Relaxed surfaces of LaPd6As4 (P-6m2)

Miller indices refer to the conventional cell with roughly a = 7.4 Å, c = 4.1 Å. A slab's termination, or an adsorbate's site, needn't be the most stable one. Unless it was free, the lattice is the bulk crystal's, which may come from another functional.

A (10-10) slab (8 As, 2 La and 12 Pd atoms), relaxed in r2SCAN with the first 10 atoms held:
22
Lattice="4.0945 0 0 0 7.3326 0 0 0 27.9361" pbc="T T F"
Pd 2.047 2.198 11.627
Pd 2.047 5.135 11.627
As 0 3.666 12.474
As 2.047 0 12.768
Pd 0 1.429 13.766
Pd 0 5.903 13.766
Pd 2.047 3.666 14.17
As 2.047 1.579 15.503
As 2.047 5.753 15.503
Pd 0 0 16.242
Pd 2.047 0 8.175
As 2.047 2.254 9.135
As 2.047 5.079 9.135
Pd 0 3.666 9.561
La 0 0 10.301
La 0 3.666 16.76
Pd 2.047 1.454 17.985
Pd 2.047 5.879 17.985
As 0 0 18.765
As 2.047 3.666 19.361
Pd 0 2.291 19.648
Pd 0 5.042 19.648

A (10-10) slab (16 As, 4 La and 24 Pd atoms), relaxed in r2SCAN with the first 16 atoms held:
44
Lattice="4.0945 0 0 0 14.6653 0 0 0 28.3405" pbc="T T F"
As 0 3.666 12.474
As 0 10.999 12.474
As 2.047 0 12.768
As 2.047 7.333 12.768
Pd 0 1.429 13.766
Pd 0 5.903 13.766
Pd 0 8.762 13.766
Pd 0 13.236 13.766
Pd 2.047 3.666 14.17
Pd 2.047 10.999 14.17
As 2.047 1.579 15.503
As 2.047 5.753 15.503
As 2.047 8.912 15.503
As 2.047 13.086 15.503
Pd 0 0 16.242
Pd 0 7.333 16.242
Pd 2.047 0 8.227
As 2.047 2.285 9.189
As 2.047 5.162 9.25
As 2.047 9.503 9.25
As 2.047 12.38 9.189
Pd 0 3.68 9.514
Pd 0 10.986 9.514
La 0 7.333 10.115
La 0 0 10.316
Pd 2.047 2.222 11.699
Pd 2.047 5.124 11.738
Pd 2.047 9.542 11.738
Pd 2.047 12.444 11.699
La 0 3.696 16.776
La 0 10.969 16.776
Pd 2.047 1.57 17.913
Pd 2.047 13.096 17.913
Pd 2.047 5.888 18.006
Pd 2.047 8.777 18.006
As 0 0 18.836
As 0 7.333 18.773
As 2.047 3.643 19.411
As 2.047 11.022 19.411
Pd 0 5.005 19.64
Pd 0 9.66 19.64
Pd 0 2.225 19.826
Pd 0 12.44 19.826
Pd 2.047 0 20.21

A (20-21) slab (20 As, 5 La and 30 Pd atoms), relaxed in r2SCAN with the first 16 atoms held:
55
Lattice="7.3326 0 0 3.6663 10.3628 0 0 0 27.1627" pbc="T T F"
As 2.087 2.356 11.468
As 5.246 2.356 11.468
As 3.666 7.268 11.815
As 7.333 9.066 12.838
Pd 7.333 6.409 12.924
Pd 3.666 3.521 13.306
Pd 2.198 0.84 13.423
Pd 5.135 0.84 13.423
La 7.333 3.236 13.675
Pd 5.096 8.274 13.859
Pd 9.569 8.274 13.859
As 2.087 5.592 13.977
As 5.246 5.592 13.977
As 7.333 0.141 14.324
As 3.666 1.939 15.347
Pd 7.333 9.644 15.433
As 7.333 2.719 7.766
Pd 7.333 0.245 8.3
Pd 5.933 4.712 8.61
Pd 8.733 4.712 8.61
Pd 7.333 7.475 8.567
La 3.666 7.085 8.703
Pd 2.198 1.897 8.911
Pd 5.134 1.897 8.911
As 5.81 9.548 8.861
As 8.856 9.548 8.861
As 3.666 4.035 9.074
As 7.333 5.841 10.32
Pd 7.333 3.015 10.443
Pd 3.666 0.348 10.769
Pd 5.833 8.125 10.968
Pd 8.832 8.125 10.968
La 3.666 10.333 11.176
Pd 2.254 5.064 11.405
Pd 5.078 5.064 11.405
Pd 3.666 6.739 15.792
Pd 2.23 4.066 15.87
Pd 5.102 4.066 15.87
La 7.333 6.471 16.142
Pd 1.473 1.251 16.277
Pd 5.859 1.251 16.277
As 5.25 8.753 16.637
As 9.416 8.753 16.637
As 7.333 3.294 16.762
Pd 3.666 2.432 17.988
As 3.666 4.997 17.971
Pd 3.666 10.142 18.062
Pd 5.288 6.841 18.22
Pd 9.377 6.841 18.22
Pd 5.943 4.095 18.694
Pd 8.723 4.095 18.694
La 7.333 9.582 18.75
As 1.604 1.544 18.986
As 5.728 1.544 18.986
As 7.333 6.196 19.456

A (11-20) slab (12 As, 3 La and 18 Pd atoms), relaxed in r2SCAN:
33
Lattice="4.0945 0 0 0 12.7005 0 0 0 27.4463" pbc="T T F"
As 2.047 4.994 7.901
Pd 0 3.807 8.326
Pd 2.047 7.386 8.252
As 0 2.078 10.058
As 2.047 8.975 10.073
Pd 2.047 3.822 10.216
La 0 6.37 10.163
Pd 0 12.349 10.516
Pd 2.047 1.263 11.421
Pd 0 9.703 11.379
As 2.047 11.42 11.504
As 2.047 5.32 12.239
Pd 0 3.102 12.304
Pd 2.047 7.87 12.279
As 2.047 2.26 13.723
Pd 0 5.579 13.723
As 0 8.305 13.723
Pd 2.047 10.259 13.723
La 0 12.63 13.723
Pd 0 3.102 15.143
As 2.047 5.32 15.207
Pd 2.047 7.87 15.167
As 2.047 11.42 15.942
Pd 2.047 1.263 16.025
Pd 0 9.703 16.067
Pd 0 12.349 16.931
Pd 2.047 3.822 17.23
La 0 6.37 17.283
As 0 2.078 17.388
As 2.047 8.975 17.373
Pd 0 3.807 19.12
Pd 2.047 7.386 19.195
As 2.047 4.994 19.545

A (10-11) slab (12 As, 3 La and 18 Pd atoms), relaxed in r2SCAN with the first 14 atoms held:
33
Lattice="7.3326 0 0 3.6663 7.5559 0 0 0 25.8016" pbc="T T F"
As 3.666 6.64 11.099
Pd 3.666 2.611 11.261
La 7.333 2.219 11.514
Pd 7.333 5.461 11.859
As 5.246 4.341 12.581
As 9.42 4.341 12.581
As 3.666 0.44 12.661
Pd 5.096 6.91 13.361
Pd 9.569 6.91 13.361
Pd 2.198 2.262 13.922
Pd 5.135 2.262 13.922
As 7.333 1.303 14.54
Pd 3.666 4.829 14.702
La 7.333 4.438 14.955
Pd 3.666 0.52 8.197
La 3.666 7.451 8.266
Pd 7.333 3.353 8.778
As 7.333 5.815 9.044
As 2.112 2.215 9.085
As 5.221 2.215 9.085
Pd 5.144 4.753 9.961
Pd 9.521 4.753 9.961
Pd 2.167 0.117 10.556
Pd 5.165 0.117 10.556
Pd 3.666 0.117 15.326
As 3.666 2.537 16.149
As 5.308 6.499 16.114
As 9.357 6.499 16.114
Pd 1.389 1.436 16.643
Pd 5.944 1.436 16.643
Pd 2.038 4.179 17.003
Pd 5.294 4.179 17.003
As 7.333 3.142 17.966
